Relaxed structures from a DFT study of the Ge vacancy at the 30° Shockley partial in Ge (Fd-3m)

They can include metastable forms and reference structures, such as a clean host or a free molecule. Learned potentials proposed many of the starting structures, and made any amorphous part.

The defect in the dipole's cell (Ge575, charge +2), relaxed in r2SCAN:
575
Lattice="21.4749 -19.7064 0.976 20.3655 19.7064 -0.8394 0 0 16.0607" pbc="T T T"
Ge 12.509 9.432 -0.341
Ge 28.773 10.238 -0.273
Ge 17.219 6.148 -0.165
Ge 26.489 6.964 -0.169
Ge 19.521 9.42 -0.156
Ge 26.467 9.413 -0.191
Ge 14.842 10.262 -0.239
Ge 14.86 12.744 -0.237
Ge 17.206 13.532 -0.154
Ge 24.167 13.512 -0.151
Ge 17.278 3.687 -0.088
Ge 24.243 3.686 -0.055
Ge 24.184 6.142 -0.122
Ge 19.542 6.958 -0.131
Ge 21.842 10.233 -0.148
Ge 21.851 12.694 -0.127
Ge 17.26 15.997 -0.088
Ge 24.207 15.971 -0.086
Ge 19.603 16.814 -0.054
Ge 21.94 2.863 -0.038
Ge 19.755 -0.414 0.097
Ge 15.204 0.405 0.08
Ge 22.058 0.406 0.082
Ge 19.897 -2.872 0.201
Ge 12.937 -0.429 0.157
Ge 12.973 -2.903 0.289
Ge 26.906 -2.846 0.284
Ge 29.335 -6.93 0.432
Ge 10.748 -6.308 0.461
Ge 31.662 -6.068 0.525
Ge 10.742 -3.899 0.457
Ge 31.677 -3.563 0.467
Ge 8.412 -7.033 0.584
Ge 6.144 -2.898 0.695
Ge 34.036 -2.808 0.843
Ge 6.209 -0.411 0.866
Ge 3.952 0.432 0.959
Ge 41.234 -0.415 1.055
Ge 38.92 0.42 1.084
Ge 34.2 -0.349 1.244
Ge 4.234 2.891 1.195
Ge 6.601 3.694 1.275
Ge 6.648 6.163 1.368
Ge 34.538 3.765 1.489
Ge 34.573 6.201 1.545
Ge 8.996 6.949 1.579
Ge 11.343 10.281 1.636
Ge 13.707 6.142 1.746
Ge 29.948 7.007 1.709
Ge 29.941 9.446 1.713
Ge 9.601 -0.654 1.79
Ge 11.433 2.813 1.753
Ge 32.23 3.008 1.763
Ge 13.753 3.674 1.835
Ge 27.652 6.17 1.84
Ge 16.034 6.968 1.82
Ge 16.02 9.437 1.785
Ge 18.351 10.243 1.841
Ge 25.312 10.226 1.826
Ge 25.312 12.677 1.842
Ge 18.457 2.866 1.947
Ge 27.682 3.723 1.924
Ge 20.709 6.139 1.89
Ge 23.024 6.954 1.886
Ge 22.999 9.411 1.86
Ge 18.366 12.708 1.86
Ge 20.694 13.521 1.883
Ge 20.748 15.983 1.95
Ge 23.071 16.809 1.937
Ge 25.401 2.875 1.967
Ge 20.772 3.68 1.959
Ge 16.294 -0.418 2.142
Ge 23.253 -0.41 2.091
Ge 30.056 -0.379 2.072
Ge 11.75 0.385 2.136
Ge 18.598 0.408 2.106
Ge 25.547 0.421 2.072
Ge 18.741 -16.824 2.174
Ge 21.069 -15.992 2.154
Ge 21.131 -13.53 2.244
Ge 21.079 -3.686 2.218
Ge 16.427 -2.878 2.231
Ge 23.393 -2.866 2.228
Ge 16.517 -12.696 2.304
Ge 23.458 -12.709 2.261
Ge 16.526 -10.243 2.336
Ge 23.481 -10.244 2.3
Ge 18.837 -9.422 2.296
Ge 25.81 -9.428 2.348
Ge 18.819 -6.964 2.285
Ge 25.803 -6.962 2.331
Ge 14.176 -6.171 2.35
Ge 21.133 -6.145 2.276
Ge 14.132 -3.713 2.295
Ge 28.093 -3.672 2.334
Ge 28.13 -6.138 2.413
Ge 9.584 -3.012 2.431
Ge 30.41 -2.806 2.409
Ge 32.215 0.644 2.37
Ge 30.492 -10.269 2.511
Ge 11.896 -9.472 2.46
Ge 11.884 -7.029 2.48
Ge 32.839 -6.936 2.565
Ge 7.258 -6.227 2.612
Ge 7.279 -3.785 2.651
Ge 35.187 -6.154 2.752
Ge 35.242 -3.688 2.825
Ge 7.579 0.377 2.794
Ge 37.604 -2.891 2.914
Ge 2.817 -0.421 2.945
Ge 0.523 0.42 2.988
Ge 37.873 -0.432 3.116
Ge 35.618 0.419 3.165
Ge 7.799 2.827 3.266
Ge 35.691 2.892 3.434
Ge 10.172 6.087 3.623
Ge 33.426 7.01 3.574
Ge 10.17 3.589 3.685
Ge 31.091 6.286 3.727
Ge 12.506 6.945 3.724
Ge 12.509 9.431 3.674
Ge 31.1 3.882 3.751
Ge 26.474 9.423 3.831
Ge 14.848 10.241 3.785
Ge 28.791 10.228 3.755
Ge 14.873 12.711 3.797
Ge 14.947 2.858 3.889
Ge 28.866 2.896 3.909
Ge 17.269 3.684 3.93
Ge 17.21 6.149 3.851
Ge 24.195 6.143 3.898
Ge 19.535 6.958 3.884
Ge 26.501 6.973 3.856
Ge 19.517 9.421 3.856
Ge 21.84 10.236 3.866
Ge 21.854 12.699 3.884
Ge 17.211 13.519 3.873
Ge 24.174 13.516 3.861
Ge 17.275 15.982 3.947
Ge 24.223 15.977 3.921
Ge 21.947 2.865 3.984
Ge 24.25 3.685 3.972
Ge 19.609 16.808 3.973
Ge 19.804 -0.409 4.11
Ge 26.648 -0.408 4.126
Ge 15.08 0.402 4.129
Ge 22.107 0.409 4.102
Ge 28.911 0.427 4.07
Ge 22.212 -16.817 4.156
Ge 17.627 -15.98 4.21
Ge 24.552 -15.987 4.181
Ge 17.601 -3.693 4.24
Ge 19.907 -2.868 4.216
Ge 12.77 -0.455 4.234
Ge 17.67 -13.522 4.293
Ge 24.617 -13.523 4.273
Ge 19.984 -12.702 4.262
Ge 26.957 -12.711 4.34
Ge 19.997 -10.241 4.301
Ge 22.316 -9.424 4.304
Ge 15.35 -6.974 4.347
Ge 22.299 -6.963 4.293
Ge 17.657 -6.15 4.294
Ge 24.621 -6.15 4.323
Ge 24.571 -3.69 4.26
Ge 12.975 -2.905 4.311
Ge 26.886 -2.859 4.305
Ge 13.069 -10.266 4.44
Ge 26.986 -10.239 4.369
Ge 15.369 -9.426 4.354
Ge 29.336 -6.943 4.444
Ge 29.325 -9.426 4.491
Ge 10.703 -6.179 4.486
Ge 31.673 -6.087 4.538
Ge 10.685 -3.715 4.49
Ge 31.686 -3.594 4.476
Ge 8.409 -7.029 4.608
Ge 6.186 -2.931 4.702
Ge 34.082 -2.859 4.829
Ge 6.398 -0.46 4.81
Ge 4.092 0.409 4.916
Ge 32.317 0.628 4.933
Ge 41.237 -0.425 5.13
Ge 34.468 -0.427 5.156
Ge 38.956 0.419 5.182
Ge 4.251 2.878 5.197
Ge 6.612 3.683 5.269
Ge 6.654 6.154 5.372
Ge 34.586 3.774 5.471
Ge 32.3 2.969 5.646
Ge 34.593 6.209 5.552
Ge 8.999 6.944 5.59
Ge 11.342 10.277 5.655
Ge 11.4 2.796 5.784
Ge 13.694 6.131 5.767
Ge 16.026 6.955 5.843
Ge 29.965 6.993 5.785
Ge 16.019 9.424 5.81
Ge 29.949 9.434 5.762
Ge 25.308 10.229 5.843
Ge 13.733 3.657 5.856
Ge 27.721 3.699 5.919
Ge 20.709 6.143 5.902
Ge 27.664 6.153 5.858
Ge 23.023 6.956 5.898
Ge 22.996 9.413 5.875
Ge 18.351 10.232 5.859
Ge 18.375 12.695 5.878
Ge 25.304 12.678 5.864
Ge 20.701 13.516 5.899
Ge 23.087 16.809 5.948
Ge 30.291 -0.359 5.987
Ge 18.458 2.869 5.96
Ge 25.425 2.866 5.987
Ge 20.769 3.683 5.974
Ge 20.763 15.977 5.966
Ge 16.33 -0.419 6.111
Ge 23.254 -0.412 6.147
Ge 18.623 0.412 6.093
Ge 25.556 0.411 6.146
Ge 18.756 -16.816 6.2
Ge 21.077 -15.983 6.179
Ge 21.076 -3.685 6.238
Ge 16.432 -2.877 6.239
Ge 23.39 -2.87 6.249
Ge 21.136 -13.521 6.265
Ge 16.532 -12.686 6.315
Ge 23.461 -12.7 6.281
Ge 23.486 -10.235 6.316
Ge 18.842 -9.419 6.314
Ge 18.818 -6.961 6.306
Ge 25.813 -6.953 6.345
Ge 21.132 -6.145 6.295
Ge 14.138 -3.715 6.317
Ge 28.115 -3.657 6.344
Ge 11.575 0.358 6.257
Ge 16.531 -10.235 6.352
Ge 25.816 -9.421 6.365
Ge 11.888 -7.032 6.448
Ge 14.182 -6.171 6.359
Ge 28.144 -6.129 6.422
Ge 30.449 -2.799 6.412
Ge 30.491 -10.276 6.526
Ge 11.899 -9.469 6.454
Ge 32.835 -6.944 6.588
Ge 7.25 -6.235 6.641
Ge 9.55 -3.003 6.58
Ge 7.256 -3.794 6.704
Ge 35.186 -6.17 6.773
Ge 35.243 -3.709 6.842
Ge 37.596 -2.891 6.935
Ge 2.906 -0.422 6.914
Ge 7.389 0.415 6.916
Ge 0.621 0.421 6.973
Ge 9.527 -0.648 7.25
Ge 37.784 -0.422 7.174
Ge 35.505 0.46 7.215
Ge 7.761 2.849 7.3
Ge 35.669 2.918 7.461
Ge 10.162 6.091 7.644
Ge 33.439 7.001 7.589
Ge 10.15 3.596 7.707
Ge 31.162 6.113 7.742
Ge 12.499 6.946 7.744
Ge 12.507 9.433 7.693
Ge 31.203 3.638 7.776
Ge 26.469 9.412 7.841
Ge 14.846 10.242 7.806
Ge 28.781 10.222 7.778
Ge 14.873 12.714 7.819
Ge 14.958 2.856 7.901
Ge 28.894 2.881 7.923
Ge 17.273 3.689 7.945
Ge 24.187 6.14 7.911
Ge 17.216 6.15 7.868
Ge 19.539 6.96 7.901
Ge 26.494 6.964 7.861
Ge 19.518 9.422 7.876
Ge 21.839 10.235 7.884
Ge 21.848 12.696 7.906
Ge 17.216 13.514 7.883
Ge 24.164 13.515 7.882
Ge 24.205 15.974 7.947
Ge 21.943 2.863 7.995
Ge 24.247 3.683 7.977
Ge 17.284 15.975 7.956
Ge 19.622 16.809 7.984
Ge 19.765 -0.411 8.137
Ge 26.837 -0.405 8.128
Ge 15.198 0.405 8.111
Ge 22.073 0.406 8.13
Ge 29.174 0.443 8.067
Ge 22.234 -16.814 8.169
Ge 17.622 -15.983 8.231
Ge 24.57 -15.986 8.189
Ge 19.9 -2.869 8.234
Ge 12.932 -0.431 8.188
Ge 17.668 -13.523 8.312
Ge 24.627 -13.523 8.284
Ge 19.983 -12.702 8.281
Ge 20.001 -10.24 8.318
Ge 22.32 -9.421 8.321
Ge 22.308 -6.958 8.308
Ge 17.646 -6.15 8.312
Ge 24.632 -6.143 8.337
Ge 17.594 -3.691 8.258
Ge 24.585 -3.68 8.273
Ge 12.971 -2.905 8.32
Ge 26.911 -2.862 8.319
Ge 26.966 -12.716 8.351
Ge 26.99 -10.243 8.383
Ge 15.365 -9.434 8.372
Ge 15.339 -6.981 8.366
Ge 13.054 -10.258 8.456
Ge 29.326 -9.425 8.505
Ge 29.335 -6.94 8.46
Ge 10.748 -6.309 8.495
Ge 10.74 -3.901 8.49
Ge 31.682 -3.58 8.501
Ge 8.415 -7.045 8.627
Ge 31.667 -6.077 8.557
Ge 6.142 -2.895 8.727
Ge 34.078 -2.856 8.834
Ge 6.203 -0.408 8.898
Ge 3.945 0.432 8.993
Ge 41.316 -0.425 9.106
Ge 39.035 0.414 9.15
Ge 34.387 -0.423 9.2
Ge 4.232 2.891 9.227
Ge 6.6 3.694 9.306
Ge 6.647 6.163 9.4
Ge 34.579 3.755 9.529
Ge 34.59 6.193 9.575
Ge 8.995 6.95 9.612
Ge 11.342 10.286 9.673
Ge 9.597 -0.653 9.82
Ge 11.43 2.813 9.784
Ge 32.323 2.884 9.847
Ge 13.705 6.142 9.778
Ge 29.983 6.934 9.76
Ge 16.021 9.432 9.83
Ge 29.957 9.393 9.759
Ge 13.75 3.674 9.866
Ge 27.708 3.706 9.913
Ge 20.707 6.14 9.919
Ge 27.665 6.153 9.856
Ge 16.033 6.965 9.859
Ge 23.021 6.955 9.913
Ge 22.997 9.412 9.889
Ge 18.351 10.24 9.878
Ge 25.31 10.225 9.856
Ge 18.369 12.703 9.902
Ge 25.311 12.677 9.872
Ge 20.695 13.519 9.919
Ge 18.455 2.865 9.977
Ge 25.422 2.865 9.984
Ge 20.769 3.68 9.988
Ge 20.752 15.98 9.993
Ge 23.074 16.81 9.975
Ge 23.302 -0.409 10.129
Ge 18.59 0.407 10.134
Ge 25.622 0.414 10.115
Ge 18.763 -16.821 10.215
Ge 21.083 -15.987 10.192
Ge 16.288 -0.421 10.171
Ge 30.249 -0.366 10.202
Ge 11.745 0.385 10.165
Ge 21.138 -13.526 10.28
Ge 16.529 -12.694 10.338
Ge 23.464 -12.705 10.295
Ge 23.485 -10.24 10.332
Ge 18.841 -9.42 10.328
Ge 18.822 -6.963 10.317
Ge 21.137 -6.142 10.308
Ge 14.13 -3.718 10.327
Ge 21.084 -3.683 10.251
Ge 16.424 -2.88 10.262
Ge 23.402 -2.865 10.261
Ge 16.53 -10.243 10.368
Ge 25.814 -9.425 10.379
Ge 25.808 -6.958 10.361
Ge 14.173 -6.176 10.382
Ge 28.137 -6.137 10.442
Ge 28.109 -3.67 10.363
Ge 30.491 -10.267 10.545
Ge 11.895 -9.48 10.495
Ge 11.882 -7.037 10.515
Ge 9.582 -3.011 10.462
Ge 30.432 -2.818 10.455
Ge 32.521 0.505 10.498
Ge 32.834 -6.928 10.608
Ge 7.255 -6.223 10.642
Ge 7.277 -3.782 10.682
Ge 35.184 -6.151 10.792
Ge 7.575 0.379 10.825
Ge 35.229 -3.679 10.857
Ge 37.61 -2.905 10.943
Ge 2.83 -0.423 10.995
Ge 0.542 0.418 11.05
Ge 35.721 0.382 11.144
Ge 37.961 -0.461 11.157
Ge 7.799 2.828 11.297
Ge 35.704 2.849 11.469
Ge 33.42 6.974 11.604
Ge 10.17 3.589 11.716
Ge 10.172 6.087 11.655
Ge 12.508 9.433 11.708
Ge 31.146 3.71 11.849
Ge 31.12 6.162 11.789
Ge 12.506 6.946 11.757
Ge 28.789 10.222 11.772
Ge 14.843 10.252 11.824
Ge 14.862 12.729 11.84
Ge 14.945 2.856 11.918
Ge 28.85 2.904 11.917
Ge 17.211 6.144 11.884
Ge 24.195 6.14 11.919
Ge 19.535 6.957 11.915
Ge 26.503 6.961 11.872
Ge 19.518 9.419 11.89
Ge 26.474 9.413 11.853
Ge 21.839 10.235 11.897
Ge 21.856 12.697 11.918
Ge 17.205 13.521 11.91
Ge 24.175 13.515 11.893
Ge 21.951 2.864 12.006
Ge 17.268 3.681 11.961
Ge 24.255 3.682 11.986
Ge 17.261 15.982 11.988
Ge 24.226 15.976 11.955
Ge 19.6 16.806 12.011
Ge 19.801 -0.414 12.129
Ge 22.103 0.407 12.114
Ge 22.219 -16.816 12.195
Ge 24.558 -15.984 12.218
Ge 19.903 -2.872 12.245
Ge 26.755 -0.393 12.181
Ge 15.075 0.401 12.157
Ge 29.05 0.472 12.164
Ge 17.629 -15.983 12.252
Ge 17.668 -13.529 12.33
Ge 24.62 -13.521 12.307
Ge 19.985 -12.702 12.298
Ge 19.998 -10.242 12.333
Ge 22.32 -9.419 12.336
Ge 22.306 -6.957 12.325
Ge 17.651 -6.159 12.324
Ge 17.598 -3.7 12.27
Ge 24.588 -3.676 12.292
Ge 12.973 -2.906 12.341
Ge 26.916 -2.844 12.339
Ge 12.766 -0.456 12.263
Ge 26.958 -12.709 12.374
Ge 26.986 -10.237 12.402
Ge 15.361 -9.444 12.385
Ge 15.345 -6.987 12.379
Ge 24.633 -6.138 12.354
Ge 13.062 -10.291 12.473
Ge 29.322 -9.425 12.526
Ge 29.328 -6.94 12.479
Ge 10.701 -6.181 12.515
Ge 10.684 -3.716 12.52
Ge 31.66 -3.592 12.526
Ge 8.408 -7.032 12.632
Ge 31.655 -6.087 12.585
Ge 6.187 -2.926 12.732
Ge 33.996 -2.757 12.788
Ge 6.402 -0.458 12.846
Ge 34.027 -0.221 12.793
Ge 4.098 0.41 12.96
Ge 41.224 -0.428 13.185
Ge 38.935 0.418 13.243
Ge 4.255 2.88 13.232
Ge 6.615 3.684 13.302
Ge 6.657 6.156 13.404
Ge 34.436 3.598 13.505
Ge 34.52 6.095 13.578
Ge 9.001 6.947 13.622
Ge 11.343 10.281 13.687
Ge 32.121 2.566 13.812
Ge 11.402 2.796 13.814
Ge 13.696 6.13 13.796
Ge 29.951 6.987 13.785
Ge 16.019 9.425 13.84
Ge 29.943 9.432 13.773
Ge 13.735 3.656 13.886
Ge 27.71 3.699 13.949
Ge 20.711 6.14 13.93
Ge 27.652 6.15 13.883
Ge 16.027 6.956 13.873
Ge 23.025 6.953 13.923
Ge 22.997 9.41 13.902
Ge 18.352 10.234 13.892
Ge 25.309 10.223 13.868
Ge 18.373 12.698 13.912
Ge 25.306 12.673 13.891
Ge 20.701 13.517 13.93
Ge 18.461 2.865 13.987
Ge 25.414 2.873 14.008
Ge 20.773 3.681 13.998
Ge 20.76 15.978 13.999
Ge 23.085 16.808 13.98
Ge 16.327 -0.421 14.136
Ge 30.516 -0.022 14.134
Ge 18.62 0.408 14.114
Ge 25.534 0.417 14.14
Ge 18.755 -16.817 14.238
Ge 21.079 -15.98 14.215
Ge 23.238 -0.415 14.153
Ge 21.138 -13.518 14.299
Ge 16.478 -12.753 14.347
Ge 23.466 -12.689 14.313
Ge 23.494 -10.221 14.348
Ge 18.819 -9.446 14.344
Ge 18.805 -6.981 14.336
Ge 21.123 -6.156 14.324
Ge 14.136 -3.718 14.345
Ge 21.071 -3.693 14.266
Ge 16.43 -2.88 14.268
Ge 23.386 -2.872 14.275
Ge 11.579 0.359 14.288
Ge 16.5 -10.281 14.383
Ge 25.83 -9.396 14.397
Ge 25.835 -6.916 14.378
Ge 14.179 -6.176 14.388
Ge 28.176 -3.561 14.378
Ge 11.894 -9.478 14.479
Ge 11.886 -7.037 14.475
Ge 28.179 -6.068 14.457
Ge 30.538 -2.611 14.459
Ge 30.492 -10.271 14.558
Ge 32.828 -6.936 14.62
Ge 9.552 -3.002 14.609
Ge 7.249 -6.23 14.661
Ge 7.257 -3.791 14.73
Ge 35.155 -6.094 14.786
Ge 35.176 -3.595 14.846
Ge 7.397 0.416 14.947
Ge 37.552 -2.865 14.953
Ge 2.899 -0.424 14.952
Ge 0.61 0.42 15.017
Ge 37.582 -0.387 15.148
Ge 35.195 0.476 15.151
Ge 9.533 -0.648 15.282
Ge 7.765 2.85 15.331
Ge 35.616 2.894 15.498
Ge 33.417 6.983 15.61
Ge 10.154 3.596 15.738
Ge 10.164 6.092 15.674
Ge 31.12 3.701 15.777
Ge 31.118 6.164 15.761
Ge 12.503 6.945 15.772
Ge 14.962 2.856 15.93
Ge 29.032 0.461 16.05
Ge 28.832 2.909 15.993
Ge 26.736 -0.397 16.14
Ge 22.235 -16.815 16.201
Ge 24.571 -15.984 16.22
Ge 17.584 -15.998 16.255
Ge 17.647 -13.539 16.34
Ge 24.628 -13.521 16.314
Ge 19.968 -12.71 16.309
Ge 19.992 -10.248 16.346
Ge 22.304 -6.961 16.337
Ge 17.642 -6.155 16.341
Ge 17.591 -3.694 16.286
Ge 24.58 -3.68 16.299
Ge 26.967 -12.713 16.381
Ge 26.991 -10.238 16.413
Ge 15.357 -9.443 16.399
Ge 22.314 -9.424 16.35
Ge 15.335 -6.985 16.393
Ge 24.629 -6.141 16.367
Ge 13.048 -10.267 16.48
Ge 29.326 -9.419 16.535
